Relaxed surfaces of GaOBr (Pca21)

Miller indices refer to the conventional cell with roughly a = 5.8 Å, b = 9.2 Å, c = 5.3 Å. A slab's termination, or an adsorbate's site, needn't be the most stable one. Unless it was free, the lattice is the bulk crystal's, which may come from another functional.

A (010) slab (8 Br, 8 Ga and 8 O atoms), relaxed in r2SCAN+rVV10:
24
Lattice="5.0873 0 0 0 5.7081 0 0 0 28.6118" pbc="T T F"
Br 2.041 0.04 6.972
Br 4.585 2.814 6.972
Ga 0.065 3.341 9.082
Ga 2.608 5.221 9.082
O 1.833 3.584 9.601
O 4.376 4.978 9.601
O 1.833 0.729 10.291
O 4.376 2.125 10.291
Ga 0.065 0.486 10.812
Ga 2.609 2.368 10.812
Br 2.043 2.895 12.924
Br 4.586 5.667 12.924
Br 2.043 0.041 15.688
Br 4.586 2.813 15.688
Ga 0.065 3.34 17.8
Ga 2.609 5.222 17.8
O 1.833 3.583 18.321
O 4.376 4.979 18.321
O 1.833 0.73 19.011
O 4.376 2.124 19.011
Ga 0.065 0.487 19.53
Ga 2.608 2.367 19.53
Br 2.041 2.894 21.64
Br 4.585 5.668 21.64

A (010) slab (12 Br, 12 Ga and 12 O atoms), relaxed in r2SCAN+rVV10 with the first 12 atoms held:
36
Lattice="5.0873 0 0 0 5.7081 0 0 0 37.3298" pbc="T T F"
Br 2.042 0.041 15.688
Br 4.586 2.813 15.688
Ga 0.065 3.34 17.8
Ga 2.608 5.222 17.8
O 1.832 3.583 18.32
O 4.376 4.979 18.32
O 1.832 0.729 19.01
O 4.376 2.125 19.01
Ga 0.065 0.486 19.53
Ga 2.608 2.368 19.53
Br 2.042 2.895 21.642
Br 4.586 5.667 21.642
Br 2.041 0.04 6.972
Br 4.585 2.814 6.972
Ga 0.065 3.341 9.082
Ga 2.608 5.221 9.082
O 1.833 3.584 9.601
O 4.376 4.978 9.601
O 1.833 0.729 10.291
O 4.376 2.125 10.291
Ga 0.065 0.486 10.812
Ga 2.609 2.368 10.812
Br 2.043 2.895 12.924
Br 4.586 5.667 12.924
Br 2.043 0.041 24.406
Br 4.586 2.813 24.406
Ga 0.065 3.34 26.518
Ga 2.609 5.222 26.518
O 1.833 3.583 27.039
O 4.376 4.979 27.039
O 1.833 0.73 27.728
O 4.376 2.124 27.728
Ga 0.065 0.487 28.248
Ga 2.608 2.367 28.248
Br 2.041 2.894 30.358
Br 4.585 5.668 30.358
